Relaxed structures from a DFT study of an O vacancy near the interface of amorphous HfO2 on amorphous Al2O3

They can include metastable forms and reference structures, such as a clean host or a free molecule. Learned potentials proposed many of the starting structures, and made any amorphous part.

A periodic cell (Al104Hf80O315, charge +1, net moment 1 μB), relaxed in HSE06:
499
Lattice="11 11 0 -11 11 0 0 0 23.3476" pbc="T T T"
Al 3.348 7.143 0.007
O 0.802 4.47 0.138
O 0.765 15.514 0.128
Hf 0.107 6.515 0.24
Hf 0.057 17.585 0.178
Hf 1.236 9.479 0.337
Hf 4.712 13.256 0.411
Hf 1.416 20.558 0.417
O -1.234 3.009 0.52
O 3.796 5.428 0.51
O -3.723 7.379 0.45
Hf -6.093 9.633 0.519
O 2.433 11.157 0.533
Hf -6.316 13.331 0.539
O -1.311 14.086 0.508
O 3.738 16.375 0.499
O 7.204 7.274 0.6
Hf 8.212 12.822 0.803
Hf -2.818 12.871 0.8
Hf 4.571 9.974 0.964
Hf 8.143 8.941 1.097
Hf -2.757 8.96 1.088
O 1.814 18.59 1.084
O 1.806 7.585 1.151
O -6.484 7.664 1.187
O -0.84 8.197 1.175
O -0.851 19.259 1.177
O 4.471 7.805 1.314
O -3.525 5.048 1.498
O -2.35 11.02 1.47
O 8.646 10.986 1.491
O -7.755 9.953 1.634
O -3.501 15.972 1.559
O 1.18 1.801 1.698
O 1.024 12.946 1.677
O -4.59 9.792 1.755
O 6.374 9.818 1.784
Hf -5.683 5.722 1.891
Hf 5.387 5.829 1.863
O 5.081 14.708 1.934
O -0.746 5.57 1.996
O 4.425 12.126 1.988
O -5.901 14.794 2.001
O -0.775 16.682 2.008
O -6.664 12.276 2.121
Hf 0.107 14.793 2.125
Hf 0.141 3.714 2.155
O 0.933 9.829 2.359
O 1.016 20.815 2.443
O 3.474 9.923 2.619
O -3.957 12.752 2.596
O 7.08 12.754 2.615
Hf 2.381 11.716 2.742
Hf -8.03 8.121 2.846
Hf -8.536 11.637 2.89
O 1.659 15.456 3.026
O 1.686 4.368 3.064
Hf 2.941 7.993 3.05
Hf -2.531 5.254 3.225
Hf -0.269 8.321 3.188
O -2.48 9.047 3.167
O 8.493 9.024 3.175
Hf -0.259 19.274 3.176
O 3.943 6.279 3.331
Hf -3.531 10.914 3.344
Hf -2.539 16.274 3.289
O 3.926 17.406 3.319
O -4.341 6.462 3.432
Hf 7.435 10.889 3.364
O -1.419 3.46 3.491
O -1.428 14.506 3.51
O -4.343 17.488 3.464
O 1.239 7.147 3.691
Hf -5.713 13.644 3.712
Hf 5.31 13.637 3.68
O 1.397 18.241 3.703
O 3.505 12.85 4.12
O -1.576 6.931 4.164
O -1.524 17.946 4.207
O -3.842 4.007 4.307
O -7.555 9.377 4.302
O -7.497 12.816 4.252
O -3.869 15.002 4.329
O 1.286 11.871 4.435
O -2.007 11.612 4.481
O 8.981 11.581 4.5
O -9.734 11.892 4.479
O 4.534 15.307 4.532
Hf 2.599 5.186 4.628
O -6.485 15.243 4.65
Hf 2.567 16.28 4.571
Hf -3.536 7.941 4.694
Hf 7.471 7.943 4.735
O -4.558 9.823 4.717
O 6.389 9.771 4.721
O 3.226 8.577 4.919
O -0.203 9.161 4.985
O -0.196 20.146 4.971
Hf 8.411 13.539 5.057
Hf -2.588 13.556 5.066
O -4.527 12.631 5.192
O 6.463 12.614 5.169
Hf -0.205 11.127 5.486
Hf 10.777 11.108 5.497
O 1.904 3.549 5.613
Hf -5.325 5.614 5.633
O -5.362 7.649 5.647
O 1.934 14.589 5.565
Hf -5.296 16.582 5.671
O -3.329 6.163 5.845
O 5.749 7.614 5.827
O -3.27 17.096 5.803
Hf -6.347 9.413 5.896
Hf 4.633 9.307 6.015
O 1.265 17.099 6.042
O 1.276 6.064 6.056
Hf -0.533 7.191 6.117
O 4.179 11.294 6.079
Hf 2.637 12.678 6.084
Hf -0.552 18.203 6.148
O -0.72 2.098 6.197
O -1.002 5.105 6.155
O -2.419 8.626 6.188
O 8.595 8.628 6.223
O -6.804 11.348 6.163
Hf -8.376 12.675 6.176
O -0.7 13.109 6.188
O -0.982 16.101 6.173
O 3.783 5.938 6.432
O 3.752 17.014 6.362
O 1.416 11.048 6.829
O -2.911 3.192 6.92
O -9.593 11.034 6.857
O -2.901 14.179 6.933
Hf 0.604 4.153 7.03
O 4.347 13.836 7.003
Hf 0.627 15.14 7
O -6.657 13.852 7.064
Hf -5.317 12.292 7.218
Hf 5.65 12.253 7.196
O 0.88 8.217 7.323
O 0.874 19.224 7.341
O -1.092 10.634 7.395
O 9.892 10.639 7.41
O -4.794 5.024 7.505
Hf -2.631 5.132 7.502
O 7.722 11.827 7.528
O -4.752 16.022 7.539
Hf -2.603 16.114 7.522
Hf -3.069 9.842 7.569
Hf 7.92 9.843 7.596
O -5.112 10.118 7.602
O -3.258 11.826 7.558
Hf 2.514 6.979 7.654
O -7.348 8.748 7.673
O 5.879 10.122 7.675
Hf 2.502 17.982 7.672
O 3.682 8.713 7.82
O 1.605 13.445 7.821
O 1.572 2.455 7.874
O -1.455 6.947 7.879
O -1.47 17.945 7.904
Hf -1.586 1.817 8.096
Hf -1.557 12.809 8.099
O -0.953 3.822 8.437
O 1.498 5.345 8.405
Hf 0.644 9.955 8.364
O -0.934 14.814 8.437
O 1.497 16.329 8.391
Hf 0.619 20.963 8.393
O -7.134 11.804 8.702
O 3.87 11.793 8.67
Hf -6.115 15.043 8.688
Hf 4.884 15.018 8.661
O 6.001 13.35 8.946
O -4.982 13.369 8.967
O 4.119 5.91 9.327
O 4.117 16.892 9.293
O -0.025 0.814 9.387
O -2.638 9.243 9.367
O 8.384 9.256 9.389
Hf -6.742 9.908 9.354
Hf 4.275 9.927 9.416
O -0.002 11.817 9.37
O -2.648 5.49 9.549
Hf -8.787 12.672 9.642
Hf 2.213 12.659 9.606
O -2.634 16.474 9.569
O 3.169 3.53 9.703
O -8.88 10.339 9.741
O 2.123 10.345 9.742
O 3.172 14.518 9.687
Hf -1.589 7.349 9.88
O 2.205 7.323 9.915
O -0.027 8.705 9.917
Hf -1.583 18.337 9.903
O 2.244 18.324 9.884
O -0.011 19.681 9.941
O -2.135 2.189 10.011
O -5.237 8.448 9.958
O 5.784 8.46 10.017
O -2.114 13.174 10.009
Hf 2.179 5.254 10.295
Hf 2.182 16.236 10.28
O -5.189 10.924 10.4
O 5.839 10.94 10.431
Hf -1.426 4.07 10.531
Hf -1.416 15.052 10.535
O 0.772 3.824 10.579
O 0.782 14.805 10.57
O -5.404 14.972 10.819
O 5.61 14.98 10.8
Hf -6.468 7.139 10.857
Hf 4.54 7.144 10.887
Hf -5.413 12.87 10.895
Hf 5.598 12.883 10.897
O -0.503 6.066 11.027
O -0.483 17.048 11.024
Hf -3.785 9.603 11.059
Hf 7.234 9.609 11.082
O -7.367 8.955 11.206
O 3.626 8.955 11.227
O 3.709 12.504 11.247
Hf -0.827 0.864 11.312
Hf 1.512 8.89 11.346
Hf -0.815 11.846 11.305
O -7.302 12.526 11.268
Hf 1.518 19.902 11.363
O -2.652 7.879 11.498
O -2.638 18.877 11.515
O 1.27 1.465 11.594
O 1.28 12.45 11.575
O -2.774 11.262 11.758
O 8.228 11.281 11.779
O 3.197 5.97 12.012
O -4.872 6.495 12.018
O 6.14 6.486 12.029
O 3.195 16.962 11.992
O -0.845 2.719 12.124
O -2.764 4.441 12.055
Al -4.492 4.754 12.06
O -0.019 10.115 12.108
O -0.834 13.698 12.124
O -2.765 15.415 12.057
Al -4.492 15.742 12.066
O -0.019 21.128 12.105
Al 0.857 3.195 12.238
Al 0.868 14.173 12.229
Al -8.276 12.223 12.74
Al 2.732 12.204 12.725
O -4.539 13.056 12.706
O 6.459 13.081 12.716
Al -0.269 6.282 12.782
O 1.104 7.453 12.831
Al -0.259 17.262 12.781
O 1.109 18.445 12.825
Al -3.533 7.325 12.977
O -4.198 9.085 12.993
O 6.815 9.083 13.007
Al -3.525 18.318 12.986
O 0.624 4.786 13.121
O 0.636 15.766 13.109
O -8.879 10.458 13.21
O 2.12 10.461 13.219
Al -2.896 12.305 13.331
Al 8.106 12.331 13.341
O 2.221 2.919 13.37
O 2.223 13.889 13.369
O -1.948 6.341 13.575
Al 2.725 6.615 13.631
O -6.763 11.644 13.645
O 4.243 11.639 13.646
O -1.942 17.319 13.563
Al 2.735 17.6 13.623
O -1.189 11.716 13.669
O 9.817 11.739 13.675
O -4.424 4.604 13.853
Al -10.671 10.671 13.868
Al 0.327 10.655 13.877
O -4.436 15.574 13.854
Al -2.638 4.541 13.972
O -7.47 8.193 13.996
O 3.534 8.195 14
Al -2.644 15.517 13.966
Al -5.382 12.531 14.199
Al 5.615 12.537 14.206
O -2.378 2.808 14.302
Al -7.432 10.018 14.253
Al 3.568 10.017 14.263
O -2.39 13.782 14.295
O 4.36 5.862 14.49
O -3.996 11.449 14.531
O 7.011 11.465 14.532
O 4.363 16.865 14.474
Al 1.507 4.094 14.681
O -4.257 7.307 14.743
O 6.743 7.291 14.741
Al -4.179 9.682 14.665
Al 6.824 9.7 14.671
Al 1.502 15.064 14.676
O 0.859 1.194 14.883
Al -0.788 2.111 14.912
O 0.838 12.178 14.903
Al -0.803 13.087 14.911
Al -6.118 7.525 15.019
Al 4.885 7.526 15.021
O 1.94 5.842 15.077
Al -5.628 15.601 15.127
Al 5.38 15.614 15.123
O 1.943 16.812 15.06
O -0.19 9.615 15.212
O -0.191 20.626 15.196
O -5.837 9.498 15.297
O 5.169 9.493 15.3
O -0.189 14.779 15.333
O -0.174 3.798 15.353
O -5.79 13.786 15.394
O 5.223 13.81 15.383
O -2.783 9.157 15.617
O 8.221 9.163 15.612
O -2.579 5.194 15.808
O -7.926 10.818 15.767
O 3.064 10.802 15.778
O -2.591 16.175 15.786
Al -2.787 7.276 15.883
Al -2.799 18.282 15.876
O 2.401 3.2 15.979
Al -8.806 12.347 16.02
Al 2.178 12.328 16.037
O 2.385 14.179 15.988
O -1.012 7.056 16.21
O -1.028 18.051 16.182
Al 9.324 10.399 16.34
O -1.399 12.174 16.314
O 9.64 12.197 16.316
Al -0.751 5.171 16.444
Al -1.693 10.381 16.36
Al -0.781 16.15 16.415
Al 0.054 8.437 16.502
Al 0.041 19.429 16.472
O -6.665 7.331 16.684
O 4.316 7.348 16.688
Al 2.276 6.251 16.81
Al 2.234 17.212 16.795
O -5.151 15.873 16.87
O 5.853 15.875 16.875
Al -6.644 10.291 16.975
Al 4.358 10.305 16.99
Al 5.513 13.406 17.145
O 1.612 18.886 17.103
O 1.619 7.906 17.156
Al -5.506 13.389 17.159
Al -3.365 4.654 17.338
O 5.298 11.738 17.296
Al -3.369 15.626 17.317
O 0.7 16.458 17.329
O 0.742 5.47 17.357
O -5.715 11.72 17.375
O -3.768 13.822 17.356
O 7.257 13.843 17.375
O -3.619 7.171 17.494
O -3.636 18.166 17.474
O -0.651 9.676 17.633
O 8.029 10.959 17.611
Al -2.516 12.617 17.566
Al 8.517 12.638 17.568
O -0.643 20.673 17.614
O -2.998 10.935 17.655
O 2.473 12.531 17.743
O -8.497 12.55 17.725
Al 2.552 3.393 17.759
Al -5.362 7.616 17.803
Al 5.631 7.637 17.801
Al 2.524 14.366 17.777
O -1.387 4.369 17.95
O 3.204 5.18 17.896
O -1.437 15.341 17.917
O 3.179 16.169 17.892
O -5.48 9.329 18.02
O 5.554 9.352 18.028
O -8.044 10.041 18.161
O 2.978 10.053 18.194
Al 4.92 5.001 18.443
O -6.594 14.176 18.411
O 4.395 14.159 18.39
Al 4.892 15.975 18.428
Al 2.122 19.618 18.628
Al 2.125 8.649 18.683
Al -4.165 10.243 18.741
Al 6.915 10.227 18.713
O 1.157 14.522 18.944
O 1.214 3.512 18.964
Al 0.193 4.998 19.03
Al 0.125 16.018 19.006
O -1.843 2.034 19.133
O -3.357 5.118 19.077
O -1.9 13.039 19.129
O -3.398 16.107 19.05
O -5.632 6.562 19.163
O 5.347 6.604 19.166
Al -0.297 10.367 19.227
Al -8.276 11.482 19.189
Al 2.698 11.488 19.238
Al -2.985 17.949 19.246
Al -0.273 21.342 19.214
Al -3.008 6.97 19.289
O -1.258 17.807 19.434
O -1.302 6.964 19.54
O 7.703 8.844 19.51
O -10.095 11.589 19.529
Al -2.159 3.825 19.583
O -3.479 8.839 19.601
O 0.869 11.617 19.557
Al -2.199 14.822 19.575
O 0.699 19.94 19.634
O 0.696 8.989 19.68
O 3.064 7.907 19.942
O 1.125 17.222 19.903
O 3.094 18.866 19.855
O 1.11 6.247 19.957
O 6.761 11.406 20.107
Al 1.053 2.25 20.181
O -4.32 11.401 20.165
Al 1.024 13.289 20.195
O 5.378 15.401 20.231
O -8.192 12.932 20.278
O 2.773 12.969 20.27
Al -7.027 14.235 20.342
O -5.656 15.468 20.258
O -1.548 10.789 20.368
O 9.523 10.762 20.403
Al 4.004 14.182 20.355
Al 0 18.507 20.393
O -0.716 4.234 20.536
Al 0.014 7.56 20.461
O -7.092 10.581 20.452
O 3.813 10.627 20.522
Al -2.746 12.279 20.533
Al 8.328 12.255 20.547
O -0.749 15.207 20.534
Al 2.692 17.261 20.708
Al 2.692 6.304 20.766
O -3.189 14.037 20.85
Al -5.257 6.037 20.95
O 7.884 14.022 20.876
Al 5.746 6.106 20.967
Al -6.995 8.832 21.045
O -3.699 17.972 20.992
O 2.971 4.521 21.098
O -3.703 6.922 21.051
Al 4.008 8.876 21.129
O 2.995 15.495 21.078
Al 7.298 8.711 21.22
Al 5.317 11.284 21.236
Al -5.789 11.492 21.23
Al -3.735 8.656 21.332
O 5.096 13.223 21.398
O -5.932 13.301 21.383
O 5.698 9.355 21.519
O -6.682 6.899 21.646
Al -4.621 14.514 21.646
Al 6.414 14.456 21.634
O 4.339 6.961 21.703
O -5.354 9.219 21.833
O 0.486 2.397 21.869
O 0.499 13.41 21.904
Al 9.638 10.594 22.148
Al -1.409 10.679 22.107
O -0.017 19.014 22.088
O 0.111 8.062 22.18
Al -0.603 3.862 22.338
O 8.583 11.998 22.319
O -2.479 12.051 22.306
Al -0.61 14.869 22.34
O -4.616 5.066 22.391
O 1.969 6.328 22.423
O 8.427 9.323 22.445
O -2.543 9.365 22.431
O -4.591 16.113 22.403
O 1.935 17.312 22.356
O -7.892 8.921 22.621
O -1.516 5.509 22.723
O -1.54 16.521 22.713
O 3.158 8.959 22.776
Al 2.501 15.515 22.849
Al 2.542 4.556 22.878
O -10.82 10.914 22.938
O 0.118 10.944 22.885
O -5.973 11.438 23.007
O 5.195 11.376 23.012
Al 1.337 1.573 23.241
Al -3.216 5.788 23.22
O -8.154 13.779 23.211
O 2.844 13.766 23.199
Al 1.365 12.542 23.281
O -4.401 13.7 23.289
O 6.652 13.686 23.287
Al -3.198 16.738 23.307
Al 3.314 18.058 23.268

A periodic cell (Al104Hf80O315), relaxed in HSE06:
499
Lattice="11 11 0 -11 11 0 0 0 23.3476" pbc="T T T"
Al 3.32 7.21 0.025
Al -3.263 16.684 0.016
O 0.744 15.574 0.127
O 0.789 4.543 0.158
Hf 0.055 6.579 0.227
Hf -0.024 17.626 0.168
Hf 1.2 9.549 0.357
Hf 4.712 13.305 0.417
O -1.296 3.062 0.542
Hf -9.64 9.766 0.507
O 2.418 11.215 0.521
Hf -6.226 13.292 0.465
O -1.277 14.021 0.535
O 3.721 16.52 0.533
O 3.779 5.516 0.553
O 7.05 7.216 0.647
O -3.847 7.284 0.59
Hf -2.803 12.825 0.788
Hf 8.192 12.818 0.779
Hf -6.358 10.001 0.92
Hf 4.515 10.029 0.984
Hf -2.894 8.945 1.1
Hf 8.015 8.916 1.095
O 1.698 18.738 1.118
O 1.739 7.645 1.165
O -0.929 8.244 1.155
O -1.073 19.134 1.201
O -6.555 7.83 1.316
O 4.416 7.873 1.347
O -2.403 10.979 1.48
O 8.556 10.962 1.466
O -3.534 5.003 1.569
O -3.581 15.96 1.626
O 1.131 2.07 1.708
O 1.037 12.986 1.692
Hf -5.651 5.833 1.838
O 6.29 9.83 1.846
Hf 5.369 5.853 1.868
O -4.656 9.792 1.875
O -6.659 12.004 1.906
O 5.057 14.772 1.935
O -0.813 5.676 2.004
O 4.413 12.161 1.986
O -5.946 14.73 1.977
O -0.888 16.594 2.021
Hf 0.088 3.835 2.17
O -7.929 9.91 2.163
Hf 0.07 14.812 2.152
O 0.857 9.904 2.35
O 0.642 21.097 2.377
O 3.402 9.967 2.634
O -3.993 12.739 2.564
O 7.071 12.779 2.594
Hf -8.653 11.806 2.773
Hf 2.364 11.767 2.763
Hf 2.898 18.981 2.975
O 1.624 4.482 3.104
Hf 2.911 8.022 3.066
O 1.623 15.477 3.072
Hf -0.373 19.451 3.135
Hf -0.321 8.36 3.155
O -2.517 9.05 3.182
O 8.433 9.066 3.186
Hf -2.572 5.285 3.304
O 3.915 6.305 3.329
Hf -2.543 16.283 3.326
O 3.905 17.282 3.318
Hf -3.565 10.922 3.397
Hf 7.398 10.917 3.376
O -1.44 3.524 3.539
O -4.386 6.486 3.478
O -4.384 17.487 3.518
O -1.443 14.49 3.55
O 1.2 7.226 3.717
Hf -5.628 13.705 3.726
Hf 5.319 13.654 3.651
O 1.179 18.319 3.682
O -7.429 12.838 4.116
O 3.515 12.848 4.138
O -1.567 6.967 4.187
O -1.565 18 4.184
O -3.895 3.987 4.323
O -3.886 14.967 4.36
O -1.979 11.605 4.476
O 8.991 11.602 4.475
O -9.686 11.934 4.486
O 1.297 11.875 4.467
Hf 2.629 5.204 4.637
O 4.537 15.241 4.621
O -6.456 15.281 4.635
Hf 2.633 16.145 4.624
Hf -3.512 7.943 4.735
O -7.634 8.861 4.664
Hf 7.484 7.952 4.751
O -4.564 9.789 4.774
O 6.393 9.776 4.764
O 3.264 8.568 4.934
O -0.218 9.172 4.985
O -0.247 20.194 5.007
O 6.475 12.583 5.138
Hf -2.552 13.538 5.088
Hf 8.409 13.539 5.051
O -4.473 12.563 5.153
Hf -0.198 11.113 5.498
Hf 10.795 11.143 5.482
O 1.956 3.544 5.597
Hf -5.275 5.579 5.646
O 1.928 14.516 5.588
Hf -5.264 16.594 5.677
O -3.253 6.067 5.766
O -5.239 7.611 5.83
O -3.233 17.062 5.77
O 5.792 7.614 5.899
Hf -6.32 9.326 5.998
Hf 4.662 9.299 6.037
O 1.327 17.062 6.031
O 1.333 6.07 6.064
Hf -0.474 7.195 6.1
O -6.777 11.308 6.106
O 4.203 11.283 6.094
Hf 2.651 12.635 6.113
Hf -8.334 12.657 6.111
O -0.939 16.079 6.126
Hf -0.469 18.194 6.071
O -0.698 2.111 6.187
O -0.933 5.106 6.153
O -2.396 8.602 6.232
O -0.685 13.095 6.208
O 8.594 8.6 6.255
O 3.807 16.958 6.411
O 3.824 5.921 6.471
O -9.564 11.037 6.83
O 1.432 11.025 6.844
O -2.884 3.193 6.912
O -2.879 14.178 6.945
Hf 0.653 4.14 7.022
O -6.607 13.833 7.012
O 4.366 13.829 7.021
Hf 0.641 15.126 7.016
Hf -5.307 12.257 7.209
Hf 5.672 12.255 7.194
O 0.919 8.219 7.328
O 0.933 19.22 7.303
O -1.079 10.626 7.412
O 9.916 10.651 7.399
O -4.732 5.022 7.521
Hf -2.568 5.125 7.494
O -3.239 11.821 7.531
O 7.746 11.839 7.498
O -4.706 16.024 7.543
Hf -2.555 16.121 7.496
Hf -3.055 9.834 7.587
Hf 7.937 9.852 7.584
Hf 2.552 6.973 7.676
O -5.096 10.128 7.687
O 5.897 10.137 7.701
Hf 2.542 17.962 7.671
O 1.625 2.433 7.837
O -7.304 8.713 7.779
O 3.707 8.712 7.844
O 1.615 13.428 7.842
O -1.406 6.935 7.874
O -1.372 17.915 7.862
Hf -1.559 1.814 8.085
Hf -1.547 12.801 8.108
O -0.916 3.816 8.429
O 1.52 5.337 8.41
Hf 0.657 9.945 8.382
O -0.913 14.813 8.434
O 1.525 16.321 8.394
Hf 0.655 20.954 8.355
O -7.105 11.8 8.69
O 3.88 11.797 8.682
Hf -6.088 15.036 8.652
Hf 4.91 15.025 8.655
O 6.023 13.348 8.946
O -4.971 13.356 8.951
O 4.142 5.895 9.322
O 4.135 16.894 9.303
O 0.008 0.819 9.371
O -2.607 9.237 9.379
O 8.4 9.245 9.37
Hf -6.711 9.92 9.399
Hf 4.29 9.935 9.43
O 0.004 11.81 9.383
O -2.616 5.483 9.543
O -2.606 16.489 9.543
Hf -8.775 12.657 9.623
Hf 2.225 12.662 9.625
O 3.203 3.51 9.682
O -8.864 10.343 9.732
O 3.202 14.513 9.694
O 2.134 10.344 9.756
Hf -1.565 7.334 9.879
O 2.251 7.309 9.929
O 0.005 8.68 9.928
Hf -1.558 18.336 9.863
O 2.243 18.307 9.903
O 0.008 19.688 9.909
O -2.111 2.183 9.996
O -5.209 8.452 10
O 5.794 8.461 10.022
O -2.102 13.182 10.012
Hf 2.216 5.228 10.293
Hf 2.203 16.23 10.288
O -5.161 10.93 10.439
O 5.854 10.941 10.443
Hf -1.406 4.062 10.529
Hf -1.402 15.063 10.53
O 0.802 3.808 10.577
O 0.802 14.794 10.563
O -5.385 14.975 10.798
O 5.627 14.981 10.797
Hf -6.455 7.137 10.867
Hf 4.541 7.146 10.879
Hf -5.417 12.879 10.887
Hf 5.599 12.886 10.893
O -0.487 6.048 11.028
O -0.47 17.05 11.009
Hf -3.756 9.597 11.073
Hf 7.255 9.602 11.071
O -7.363 8.951 11.216
O 3.641 8.96 11.239
Hf -0.806 0.857 11.299
Hf -0.805 11.857 11.315
O -7.3 12.504 11.265
O 3.715 12.497 11.263
Hf 1.523 19.894 11.347
Hf 1.529 8.89 11.364
O -2.627 7.866 11.504
O -2.618 18.868 11.492
O 1.279 1.454 11.591
O 1.287 12.452 11.593
O -2.756 11.266 11.761
O 8.245 11.28 11.765
O 3.213 5.952 12.013
O -4.856 6.49 12.02
O 6.148 6.49 12.017
O -2.761 15.419 12.039
O 3.214 16.957 12
O -0.831 2.711 12.115
O -2.751 4.43 12.05
Al -4.478 4.749 12.06
O -0.011 10.115 12.105
O -0.82 13.716 12.128
Al -4.487 15.748 12.051
O -0.016 21.118 12.098
Al 0.871 3.183 12.24
Al 0.883 14.181 12.231
Al -8.273 12.208 12.744
Al 2.737 12.207 12.742
O -4.546 13.048 12.701
O 6.461 13.073 12.712
Al -0.256 6.265 12.783
O 1.113 7.44 12.833
Al -0.25 17.268 12.767
O 1.115 18.449 12.815
Al -3.517 7.316 12.981
O -4.172 9.078 12.999
O 6.842 9.083 12.996
Al -3.509 18.317 12.969
O 0.634 4.77 13.126
O 0.661 15.782 13.095
O 2.128 10.45 13.215
O -8.883 10.454 13.218
Al -2.899 12.304 13.327
Al 8.112 12.321 13.33
O 2.227 2.902 13.379
O 2.24 13.905 13.368
O -1.932 17.313 13.547
O -1.936 6.325 13.575
Al 2.735 6.596 13.634
Al 2.737 17.602 13.622
O -6.769 11.633 13.659
O 4.238 11.644 13.668
O -1.181 11.723 13.661
O 9.822 11.733 13.67
O -4.433 15.575 13.837
O -4.417 4.599 13.852
Al 0.336 10.658 13.87
Al 0.327 21.661 13.871
Al -2.631 4.533 13.973
O -7.473 8.192 13.995
O 3.53 8.187 13.997
Al -2.642 15.519 13.952
Al -5.384 12.521 14.201
Al 5.621 12.538 14.212
O -2.375 2.799 14.292
Al -7.438 10.011 14.269
Al 3.57 10.01 14.268
O -2.391 13.784 14.283
O 4.364 5.86 14.48
O -3.99 11.445 14.524
O 7.015 11.459 14.523
O 4.368 16.869 14.477
Al 1.508 4.075 14.696
O -4.255 7.297 14.743
O 6.743 7.292 14.724
Al -4.179 9.679 14.671
Al 6.822 9.694 14.663
Al 1.512 15.079 14.675
O 0.851 1.185 14.898
Al -0.79 2.103 14.915
O 0.855 12.184 14.88
Al -0.794 13.098 14.891
Al -6.119 7.532 15.021
Al 4.884 7.523 15.016
O 1.945 5.825 15.082
Al -5.627 15.595 15.112
Al 5.385 15.62 15.123
O 1.944 16.828 15.062
O -0.189 9.616 15.201
O -0.199 20.619 15.2
O -5.838 9.488 15.291
O 5.166 9.488 15.289
O -0.189 14.792 15.304
O -0.18 3.793 15.359
O -5.794 13.79 15.373
O 5.222 13.818 15.38
O -2.779 9.151 15.615
O 8.211 9.16 15.616
O -2.584 5.186 15.809
O -7.954 10.79 15.786
O 3.045 10.79 15.781
O -2.601 16.177 15.77
Al -2.797 7.275 15.888
Al -2.815 18.283 15.877
O 2.389 3.179 16.001
Al -8.824 12.329 16.05
Al 2.178 12.332 16.036
O 2.382 14.183 15.986
O -1.024 7.059 16.213
O -1.043 18.056 16.178
Al -1.682 10.391 16.336
Al 9.309 10.398 16.345
O -1.37 12.186 16.298
O 9.62 12.194 16.314
Al -0.791 16.153 16.4
Al -0.761 5.166 16.451
Al 0.048 8.438 16.497
Al 0.029 19.433 16.49
O -6.684 7.346 16.684
O 4.296 7.339 16.679
Al 2.269 6.244 16.817
Al 2.229 17.232 16.801
O -5.163 15.852 16.859
O 5.839 15.879 16.881
Al -6.678 10.292 17.008
Al 4.333 10.317 17
O 1.615 7.91 17.15
Al -5.516 13.39 17.144
O 1.595 18.897 17.147
Al 5.494 13.421 17.151
Al -3.38 4.654 17.34
O -5.729 11.72 17.304
O 5.275 11.75 17.273
O -3.77 13.805 17.334
Al -3.377 15.598 17.293
O 0.69 16.462 17.307
O 0.723 5.486 17.364
O 7.242 13.846 17.366
O -3.644 7.15 17.488
Al -2.496 12.627 17.544
O -3.678 18.156 17.457
O -0.646 9.692 17.62
O -2.989 10.948 17.594
O 7.999 10.958 17.601
Al 8.494 12.635 17.562
O -0.655 20.69 17.62
O 2.47 12.544 17.744
Al 2.531 3.376 17.792
Al -5.384 7.622 17.811
Al 5.596 7.631 17.808
O -8.535 12.537 17.758
Al 2.521 14.38 17.776
O 3.19 5.164 17.898
O -1.447 15.303 17.881
O 3.17 16.172 17.878
O -1.407 4.369 17.956
O -5.48 9.339 18.03
O 5.521 9.352 18.026
O -8.07 10.058 18.208
O 2.954 10.079 18.208
Al 4.907 4.97 18.439
O -6.6 14.156 18.41
O 4.392 14.176 18.41
Al 4.876 15.989 18.443
Al 2.106 8.665 18.674
Al -4.121 10.234 18.693
Al 6.892 10.221 18.708
Al 2.082 19.643 18.684
O 1.144 14.536 18.929
O 1.173 3.527 18.973
Al 0.16 5.024 19.041
Al 0.114 16.03 18.983
O -3.415 16.074 19.021
O -1.871 2.034 19.127
O -3.384 5.112 19.078
O -1.872 13.023 19.114
O -5.695 6.586 19.174
O 5.311 6.578 19.161
Al -0.307 10.378 19.223
Al -3.02 17.908 19.212
Al -0.313 21.359 19.237
Al -2.998 6.953 19.274
Al -8.319 11.506 19.256
Al 2.672 11.524 19.252
O -1.28 17.725 19.291
O -1.28 6.856 19.516
O -3.353 8.844 19.508
O 7.664 8.813 19.483
Al -2.177 3.819 19.589
O -10.149 11.613 19.587
O 0.847 11.639 19.564
Al -2.191 14.812 19.555
O 0.667 8.982 19.662
O 0.623 19.932 19.66
O 3.045 7.932 19.939
O 1.125 17.234 19.881
O 1.111 6.244 19.974
O 3.041 18.953 19.956
O -4.284 11.429 20.068
O 6.701 11.423 20.08
Al 1.001 2.293 20.235
Al 0.981 13.323 20.199
O 9.398 10.735 20.347
O -8.244 12.994 20.298
O 2.736 13.022 20.279
O -5.65 15.438 20.257
O 5.337 15.452 20.27
Al -0.091 18.45 20.312
Al -0.002 7.55 20.445
O -1.556 10.765 20.377
Al -7.028 14.224 20.399
Al 3.954 14.244 20.404
O -7.178 10.669 20.507
O 3.76 10.672 20.541
Al -2.729 12.27 20.515
Al 8.269 12.264 20.523
O -0.746 15.204 20.526
O -0.724 4.174 20.566
Al 2.691 6.331 20.778
O -3.172 14.026 20.831
O 7.822 14.023 20.846
Al 2.654 17.351 20.768
Al -5.3 6.108 20.985
Al 5.705 6.088 20.976
O -3.742 6.975 21.005
O -3.732 17.938 20.956
O 2.996 4.562 21.13
Al -7.007 8.927 21.13
Al 3.961 8.912 21.129
O 2.972 15.585 21.132
Al -3.744 8.714 21.22
Al 7.219 8.671 21.18
Al -5.687 11.333 21.227
Al 5.281 11.309 21.237
O -5.923 13.258 21.424
O 5.054 13.265 21.423
O -5.319 9.39 21.541
O 5.649 9.373 21.468
Al -4.608 14.501 21.622
Al 6.384 14.501 21.629
O -6.679 7.023 21.72
O 4.323 6.992 21.708
O 0.494 13.435 21.92
O 0.539 2.409 21.97
O -0.352 18.769 21.978
O 0.043 8.08 22.15
Al 9.484 10.518 22.087
Al -1.453 10.621 22.119
O -2.509 12.013 22.292
O 8.537 11.995 22.291
Al -0.59 3.858 22.384
O -4.623 5.107 22.41
O 1.959 6.39 22.433
O -2.613 9.32 22.443
Al -0.637 14.88 22.363
O -4.64 16.098 22.406
O 1.922 17.458 22.405
O 8.263 9.298 22.45
O -1.546 5.526 22.728
O 3.129 9.004 22.781
O -7.811 9.107 22.791
O -1.63 16.425 22.767
O 0.029 21.595 22.78
Al 2.55 4.639 22.91
O 0.065 10.948 22.883
Al 2.492 15.631 22.903
O -5.722 11.412 23.007
O 5.191 11.399 23.016
O -8.05 13.905 23.246
O 2.848 13.865 23.23
Al 1.565 1.678 23.308
Al -3.221 5.744 23.308
Al 1.384 12.63 23.297
O 6.645 13.724 23.281
O -4.329 13.753 23.283
Al 3.293 18.235 23.344
